Relaxed structures from a DFT study of In on Si's site at the perfect screw dislocation in Si (Fd-3m)

They can include metastable forms and reference structures, such as a clean host or a free molecule. Learned potentials proposed many of the starting structures, and made any amorphous part.

The defect in the dipole's cell (InSi575, charge +1), relaxed in r2SCAN:
576
Lattice="20.3435 -18.8596 1.9249 19.8426 18.8596 -1.9245 0 0 15.3992" pbc="T T T"
Si 28.892 9.814 -0.95
Si 13.284 8.965 -0.696
Si 26.656 9.075 -0.73
Si 13.278 6.608 -0.627
Si 15.502 9.774 -0.556
Si 24.41 13.012 -0.575
Si 17.764 5.877 -0.462
Si 24.442 5.925 -0.528
Si 19.973 9.042 -0.496
Si 22.194 9.846 -0.535
Si 15.501 12.134 -0.527
Si 22.187 12.206 -0.486
Si 19.982 6.683 -0.45
Si 17.719 12.936 -0.449
Si 17.791 3.521 -0.318
Si 17.697 15.293 -0.319
Si 19.909 16.107 -0.296
Si 13.568 -0.453 0.05
Si 15.732 0.361 -0.026
Si 39.056 0.387 0.005
Si 19.85 18.46 -0.048
Si 5.596 0.44 0.081
Si 24.649 -3.505 0.395
Si 13.502 -2.813 0.365
Si 28.692 0.609 0.446
Si 5.485 2.785 0.36
Si 34.551 3.51 0.401
Si 26.867 -2.696 0.536
Si 32.354 2.698 0.543
Si 11.316 -3.702 0.648
Si 7.716 3.507 0.611
Si 11.306 -6.022 0.724
Si 7.71 5.881 0.705
Si 29.143 -6.675 0.834
Si 30.017 6.67 0.855
Si 30.021 9.03 0.929
Si 9.053 -6.686 1.048
Si 9.927 9.01 0.968
Si 9.925 6.647 1.051
Si 31.366 -5.923 1.187
Si 27.761 6.022 1.188
Si 12.164 9.746 1.193
Si 25.545 9.854 1.241
Si 31.351 -3.553 1.267
Si 12.203 2.676 1.349
Si 27.75 3.703 1.275
Si 14.411 5.841 1.342
Si 25.542 12.218 1.301
Si 6.761 -2.664 1.38
Si 16.631 6.644 1.438
Si 23.325 6.708 1.406
Si 16.625 9.003 1.384
Si 23.318 9.067 1.373
Si 18.846 9.807 1.429
Si 14.379 12.912 1.388
Si 4.542 -3.484 1.499
Si 33.575 -2.793 1.519
Si 25.569 2.791 1.538
Si 14.424 3.482 1.493
Si 21.105 5.905 1.482
Si 18.837 12.164 1.47
Si 21.055 12.97 1.462
Si 10.284 -0.551 1.605
Si 18.916 2.736 1.638
Si 21.127 3.547 1.617
Si 21.027 15.325 1.601
Si 33.515 -0.443 1.832
Si 23.315 -0.384 1.929
Si 2.196 0.419 1.905
Si 12.402 0.351 1.885
Si 18.985 0.384 1.904
Si 25.472 0.429 1.857
Si 35.726 0.36 1.927
Si 16.78 -0.432 1.955
Si 6.676 -0.339 2.028
Si 19.158 -16.12 2.183
Si 21.369 -15.305 2.203
Si 21.279 -3.539 2.211
Si 16.832 -2.786 2.19
Si 21.349 -12.949 2.337
Si 19.091 -6.695 2.343
Si 14.619 -3.588 2.295
Si 23.487 -2.725 2.257
Si 35.666 2.708 2.274
Si 4.361 3.575 2.286
Si 16.897 -12.202 2.379
Si 23.567 -12.147 2.411
Si 16.884 -9.848 2.431
Si 23.567 -9.789 2.442
Si 19.103 -9.05 2.387
Si 14.631 -5.945 2.427
Si 21.308 -5.893 2.353
Si 14.68 -12.997 2.477
Si 25.792 -6.628 2.511
Si 10.152 -2.774 2.516
Si 12.415 -9.092 2.63
Si 25.786 -8.984 2.579
Si 12.416 -6.742 2.636
Si 28.04 -3.49 2.573
Si 31.165 3.502 2.571
Si 28.027 -5.86 2.699
Si 8.813 2.866 2.656
Si 31.156 5.861 2.711
Si 8.71 0.56 2.933
Si 28.76 0.61 2.892
Si 28.893 9.831 2.908
Si 7.933 -5.867 3.039
Si 11.06 5.844 3.042
Si 32.514 -6.765 3.105
Si 28.912 2.913 3.124
Si 26.657 9.088 3.15
Si 7.944 -3.498 3.157
Si 30.248 -2.767 3.203
Si 11.06 3.478 3.185
Si 13.285 6.623 3.23
Si 26.655 6.734 3.167
Si 13.282 8.983 3.161
Si 24.437 5.935 3.331
Si 15.504 9.779 3.295
Si 22.191 9.84 3.312
Si 15.498 12.138 3.324
Si 24.407 13.002 3.265
Si 34.707 -3.587 3.437
Si 17.757 5.87 3.385
Si 19.976 6.677 3.397
Si 19.97 9.035 3.352
Si 22.185 12.198 3.361
Si 17.717 12.94 3.402
Si 36.922 -2.783 3.547
Si 3.393 -2.716 3.48
Si 15.565 2.697 3.474
Si 17.78 3.511 3.527
Si 24.452 3.577 3.459
Si 17.694 15.298 3.534
Si 22.242 2.769 3.565
Si 19.905 16.109 3.559
Si 26.736 -0.333 3.736
Si 3.243 -0.376 3.818
Si 36.897 -0.428 3.795
Si 15.603 0.354 3.833
Si 22.27 0.419 3.839
Si 39.096 0.387 3.84
Si 19.847 18.46 3.831
Si 13.378 -0.459 3.933
Si 20.088 -0.402 3.862
Si 5.407 0.437 3.898
Si 32.501 0.363 3.858
Si 22.495 -16.091 4.103
Si 18.037 -15.341 4.143
Si 17.951 -3.568 4.13
Si 20.161 -2.754 4.108
Si 30.379 -0.544 4.13
Si 24.639 -3.486 4.24
Si 13.489 -2.804 4.214
Si 5.473 2.795 4.211
Si 18.013 -12.983 4.284
Si 24.689 -12.931 4.337
Si 20.232 -12.177 4.273
Si 20.225 -9.819 4.313
Si 15.756 -6.722 4.34
Si 22.441 -6.656 4.301
Si 17.974 -5.923 4.263
Si 34.524 3.489 4.257
Si 13.545 -12.233 4.445
Si 15.76 -9.08 4.373
Si 22.446 -9.016 4.354
Si 24.662 -5.849 4.395
Si 26.857 -2.664 4.358
Si 32.302 2.686 4.404
Si 26.91 -12.15 4.508
Si 13.541 -9.881 4.512
Si 26.912 -9.795 4.519
Si 11.257 -3.526 4.462
Si 7.657 3.683 4.496
Si 11.265 -5.901 4.561
Si 7.67 6.001 4.569
Si 29.149 -6.686 4.684
Si 30.019 6.662 4.699
Si 29.14 -9.045 4.763
Si 9.931 9.021 4.817
Si 30.019 9.023 4.775
Si 9.048 -6.665 4.907
Si 9.921 6.663 4.894
Si 31.401 -6.023 5.007
Si 27.794 5.917 5.047
Si 31.409 -3.699 5.071
Si 27.801 3.553 5.144
Si 12.162 9.765 5.059
Si 25.528 9.881 5.094
Si 6.771 -2.697 5.2
Si 12.214 2.646 5.228
Si 14.411 5.826 5.192
Si 16.626 9 5.234
Si 23.311 9.071 5.225
Si 25.527 12.233 5.157
Si 14.382 12.912 5.245
Si 4.548 -3.501 5.337
Si 14.433 3.463 5.349
Si 21.096 5.909 5.332
Si 16.631 6.639 5.289
Si 23.313 6.712 5.26
Si 18.848 9.806 5.278
Si 18.841 12.165 5.318
Si 21.062 12.973 5.31
Si 33.595 -2.81 5.369
Si 25.578 2.793 5.385
Si 21.038 15.33 5.448
Si 8.69 0.531 5.454
Si 18.906 2.738 5.486
Si 21.117 3.553 5.468
Si 6.571 -0.372 5.732
Si 33.659 -0.449 5.694
Si 18.96 0.386 5.738
Si 25.652 0.444 5.667
Si 16.774 -0.434 5.762
Si 23.438 -0.372 5.763
Si 2.206 0.417 5.806
Si 35.828 0.361 5.766
Si 12.298 0.321 5.881
Si 19.171 -16.122 6.031
Si 16.824 -2.785 6.032
Si 21.38 -15.312 6.051
Si 14.613 -3.592 6.14
Si 21.289 -3.53 6.064
Si 23.503 -2.716 6.113
Si 35.678 2.703 6.115
Si 4.36 3.574 6.143
Si 21.357 -12.955 6.186
Si 16.886 -12.211 6.232
Si 19.101 -9.05 6.239
Si 19.094 -6.693 6.196
Si 21.313 -5.887 6.204
Si 14.665 -13.012 6.334
Si 23.575 -12.154 6.261
Si 16.88 -9.852 6.284
Si 23.568 -9.798 6.291
Si 14.63 -5.947 6.268
Si 25.794 -9.016 6.423
Si 12.407 -6.728 6.44
Si 25.788 -6.654 6.355
Si 28.009 -3.504 6.395
Si 8.821 2.753 6.363
Si 31.125 3.484 6.442
Si 12.408 -9.085 6.454
Si 28.013 -5.871 6.541
Si 10.162 -2.884 6.508
Si 30.36 -0.581 6.648
Si 31.136 5.854 6.564
Si 10.264 -0.578 6.784
Si 28.89 9.819 6.753
Si 7.916 -5.861 6.899
Si 30.257 -2.891 6.915
Si 11.042 5.843 6.883
Si 32.508 -6.742 6.986
Si 7.913 -3.495 7.037
Si 11.028 3.475 7.006
Si 26.649 6.743 6.972
Si 13.287 8.958 7.002
Si 26.652 9.088 6.976
Si 28.908 2.78 7.068
Si 13.279 6.603 7.073
Si 15.503 9.772 7.144
Si 24.41 13.013 7.128
Si 17.764 5.878 7.239
Si 24.437 5.932 7.173
Si 19.972 9.042 7.205
Si 22.194 9.847 7.166
Si 15.501 12.132 7.175
Si 22.186 12.206 7.215
Si 34.71 -3.591 7.295
Si 3.413 -2.718 7.324
Si 15.582 2.704 7.335
Si 24.452 3.576 7.306
Si 19.981 6.684 7.252
Si 17.719 12.935 7.251
Si 36.92 -2.784 7.404
Si 22.24 2.769 7.407
Si 17.791 3.522 7.384
Si 17.697 15.291 7.385
Si 19.909 16.106 7.405
Si 32.394 0.319 7.569
Si 22.278 0.415 7.644
Si 3.377 -0.375 7.68
Si 20.075 -0.402 7.69
Si 26.644 -0.375 7.69
Si 36.887 -0.432 7.674
Si 15.732 0.362 7.678
Si 39.072 0.388 7.702
Si 19.856 18.459 7.652
Si 13.568 -0.452 7.753
Si 5.6 0.44 7.781
Si 28.756 0.551 7.922
Si 22.492 -16.09 7.964
Si 18.043 -15.338 7.987
Si 17.944 -3.563 7.977
Si 20.155 -2.753 7.954
Si 18.016 -12.983 8.131
Si 20.233 -12.179 8.118
Si 22.439 -6.663 8.15
Si 17.966 -5.921 8.112
Si 24.644 -3.505 8.091
Si 13.502 -2.811 8.066
Si 5.487 2.785 8.059
Si 34.523 3.467 8.094
Si 24.691 -12.93 8.197
Si 20.225 -9.822 8.161
Si 15.753 -9.081 8.223
Si 22.445 -9.02 8.201
Si 15.746 -6.723 8.19
Si 24.661 -5.864 8.241
Si 26.862 -2.698 8.228
Si 32.304 2.645 8.222
Si 13.526 -12.23 8.296
Si 11.317 -3.7 8.349
Si 7.718 3.508 8.31
Si 26.906 -12.132 8.406
Si 13.525 -9.865 8.357
Si 26.909 -9.782 8.395
Si 11.306 -6.019 8.426
Si 7.71 5.882 8.404
Si 29.147 -6.677 8.53
Si 29.144 -9.04 8.615
Si 30.017 6.67 8.555
Si 30.022 9.03 8.629
Si 9.053 -6.682 8.75
Si 9.924 6.649 8.75
Si 9.926 9.012 8.666
Si 31.369 -5.927 8.864
Si 31.364 -3.562 8.94
Si 27.763 6.01 8.877
Si 12.163 9.747 8.885
Si 25.544 9.857 8.948
Si 27.757 3.691 8.954
Si 14.41 5.842 9.044
Si 25.542 12.22 9.005
Si 6.761 -2.664 9.081
Si 12.203 2.677 9.05
Si 16.63 6.645 9.14
Si 23.324 6.71 9.11
Si 16.624 9.004 9.086
Si 23.317 9.068 9.075
Si 18.845 9.807 9.13
Si 14.376 12.914 9.088
Si 4.542 -3.484 9.201
Si 33.585 -2.805 9.22
Si 25.572 2.794 9.232
Si 14.423 3.483 9.195
Si 21.105 5.906 9.184
Si 18.836 12.164 9.171
Si 21.053 12.97 9.163
Si 10.283 -0.55 9.306
Si 18.918 2.737 9.341
Si 21.129 3.548 9.321
Si 21.025 15.325 9.303
Si 33.506 -0.455 9.502
Si 25.504 0.433 9.543
Si 23.338 -0.382 9.619
Si 2.201 0.418 9.604
Si 12.401 0.353 9.587
Si 18.986 0.385 9.612
Si 35.723 0.357 9.597
Si 16.781 -0.431 9.66
Si 6.676 -0.339 9.73
Si 19.161 -16.12 9.884
Si 21.371 -15.305 9.903
Si 21.283 -3.539 9.91
Si 16.832 -2.785 9.892
Si 21.349 -12.95 10.037
Si 19.089 -6.7 10.042
Si 14.62 -3.588 9.995
Si 23.493 -2.725 9.957
Si 35.659 2.7 9.97
Si 4.362 3.574 9.986
Si 16.881 -12.222 10.078
Si 23.567 -12.149 10.11
Si 16.876 -9.861 10.13
Si 23.566 -9.791 10.142
Si 19.097 -9.058 10.086
Si 14.631 -5.944 10.127
Si 21.307 -5.895 10.051
Si 14.658 -13.027 10.173
Si 25.791 -6.633 10.209
Si 10.152 -2.773 10.217
Si 12.415 -9.092 10.33
Si 25.785 -8.987 10.277
Si 12.416 -6.742 10.336
Si 28.04 -3.504 10.262
Si 31.158 3.478 10.267
Si 28.025 -5.869 10.395
Si 28.799 0.564 10.402
Si 8.812 2.867 10.357
Si 31.154 5.844 10.406
Si 8.709 0.562 10.634
Si 28.894 9.827 10.608
Si 7.933 -5.866 10.741
Si 11.059 5.848 10.742
Si 32.513 -6.765 10.792
Si 28.914 2.856 10.787
Si 26.663 9.075 10.85
Si 7.944 -3.497 10.858
Si 30.259 -2.803 10.859
Si 11.059 3.481 10.885
Si 13.283 6.63 10.93
Si 26.666 6.716 10.866
Si 13.279 8.993 10.861
Si 24.443 5.932 11.031
Si 15.502 9.782 10.996
Si 22.191 9.84 11.013
Si 15.494 12.14 11.025
Si 24.406 13.003 10.967
Si 17.757 5.87 11.086
Si 19.976 6.678 11.098
Si 19.969 9.036 11.053
Si 22.185 12.198 11.062
Si 17.713 12.942 11.103
Si 34.7 -3.585 11.15
Si 36.916 -2.785 11.248
Si 3.392 -2.716 11.182
Si 15.565 2.697 11.175
Si 17.78 3.512 11.228
Si 24.463 3.576 11.158
Si 17.689 15.299 11.237
Si 22.252 2.768 11.265
Si 19.9 16.11 11.26
Si 26.795 -0.342 11.4
Si 3.24 -0.376 11.521
Si 36.885 -0.43 11.481
Si 32.505 0.346 11.527
Si 15.603 0.354 11.535
Si 22.298 0.416 11.537
Si 39.087 0.384 11.53
Si 19.832 18.46 11.529
Si 30.382 -0.571 11.629
Si 13.378 -0.459 11.633
Si 20.108 -0.402 11.562
Si 5.405 0.437 11.6
Si 22.496 -16.093 11.802
Si 18.031 -15.346 11.84
Si 17.955 -3.568 11.829
Si 20.166 -2.755 11.808
Si 24.65 -3.489 11.938
Si 13.488 -2.804 11.914
Si 5.472 2.795 11.912
Si 18.008 -12.988 11.983
Si 24.688 -12.933 12.037
Si 20.228 -12.181 11.971
Si 20.222 -9.822 12.012
Si 15.757 -6.726 12.039
Si 22.439 -6.659 11.998
Si 17.975 -5.925 11.962
Si 34.516 3.479 11.956
Si 13.54 -12.245 12.143
Si 15.758 -9.085 12.072
Si 22.443 -9.019 12.053
Si 24.661 -5.855 12.092
Si 26.872 -2.674 12.055
Si 32.297 2.664 12.103
Si 26.911 -12.152 12.207
Si 13.54 -9.889 12.209
Si 26.91 -9.798 12.218
Si 11.257 -3.527 12.162
Si 7.657 3.684 12.197
Si 11.266 -5.902 12.261
Si 7.67 6.003 12.27
Si 29.147 -6.685 12.385
Si 30.025 6.646 12.399
Si 29.139 -9.045 12.463
Si 9.929 9.026 12.518
Si 30.021 9.011 12.473
Si 9.05 -6.668 12.607
Si 9.921 6.667 12.595
Si 31.404 -6.029 12.695
Si 27.809 5.877 12.741
Si 31.402 -3.71 12.763
Si 27.822 3.499 12.844
Si 12.158 9.776 12.762
Si 25.531 9.874 12.791
Si 6.771 -2.696 12.901
Si 12.213 2.647 12.927
Si 14.409 5.83 12.891
Si 16.625 9.001 12.933
Si 23.313 9.068 12.924
Si 25.529 12.229 12.855
Si 14.377 12.918 12.946
Si 4.548 -3.499 13.038
Si 14.432 3.466 13.048
Si 21.099 5.908 13.031
Si 16.63 6.64 12.989
Si 23.318 6.709 12.959
Si 18.847 9.807 12.978
Si 18.84 12.166 13.017
Si 21.06 12.974 13.009
Si 33.578 -2.795 13.079
Si 25.588 2.783 13.084
Si 21.036 15.331 13.147
Si 8.688 0.531 13.155
Si 18.911 2.737 13.185
Si 21.122 3.551 13.166
Si 6.57 -0.372 13.433
Si 33.648 -0.428 13.404
Si 18.969 0.384 13.433
Si 25.711 0.44 13.355
Si 16.78 -0.435 13.459
Si 23.481 -0.374 13.46
Si 2.195 0.416 13.505
Si 35.823 0.362 13.454
Si 12.297 0.321 13.581
Si 19.166 -16.125 13.727
Si 21.375 -15.317 13.748
Si 16.825 -2.786 13.73
Si 14.614 -3.593 13.839
Si 21.297 -3.529 13.763
Si 23.515 -2.718 13.812
Si 35.677 2.705 13.816
Si 4.357 3.573 13.842
Si 21.352 -12.962 13.884
Si 16.882 -12.214 13.931
Si 19.1 -9.051 13.938
Si 19.096 -6.693 13.896
Si 21.316 -5.887 13.904
Si 14.662 -13.021 14.033
Si 23.569 -12.163 13.96
Si 16.879 -9.855 13.983
Si 23.558 -9.81 13.991
Si 14.631 -5.95 13.967
Si 25.781 -9.036 14.123
Si 12.407 -6.733 14.138
Si 25.767 -6.682 14.053
Si 27.983 -3.556 14.101
Si 8.82 2.754 14.064
Si 12.408 -9.091 14.152
Si 27.981 -5.907 14.243
Si 10.162 -2.885 14.207
Si 31.128 3.461 14.156
In 30.305 -0.544 14.276
Si 31.138 5.837 14.268
Si 10.263 -0.578 14.483
Si 7.917 -5.862 14.598
Si 30.218 -3.046 14.626
Si 11.042 5.844 14.583
Si 32.5 -6.726 14.691
Si 7.913 -3.497 14.736
Si 11.028 3.475 14.706
Si 26.657 6.724 14.665
Si 28.908 2.773 14.814
Si 34.7 -3.585 14.995
Si 3.411 -2.717 15.023
Si 15.582 2.704 15.032
Si 24.458 3.569 15.004
Si 36.912 -2.781 15.105
Si 22.245 2.766 15.105
Si 22.292 0.411 15.334
Si 32.483 0.403 15.33
Si 3.371 -0.374 15.379
Si 20.085 -0.402 15.384
Si 26.651 -0.364 15.424
Si 36.866 -0.429 15.377
Si 22.488 -16.091 15.663
Si 18.042 -15.337 15.684
Si 17.946 -3.563 15.675
Si 20.158 -2.754 15.651
Si 18.017 -12.982 15.829
Si 20.233 -12.178 15.816
Si 17.967 -5.921 15.811
Si 24.689 -12.931 15.897
Si 20.225 -9.822 15.861
Si 15.753 -9.082 15.922
Si 22.444 -9.021 15.901
Si 15.747 -6.723 15.889
Si 22.438 -6.663 15.851
Si 24.659 -5.866 15.941
Si 13.527 -12.234 15.997
Si 26.904 -12.133 16.107
Si 13.525 -9.868 16.056
Si 26.908 -9.784 16.097
Si 29.143 -9.038 16.319
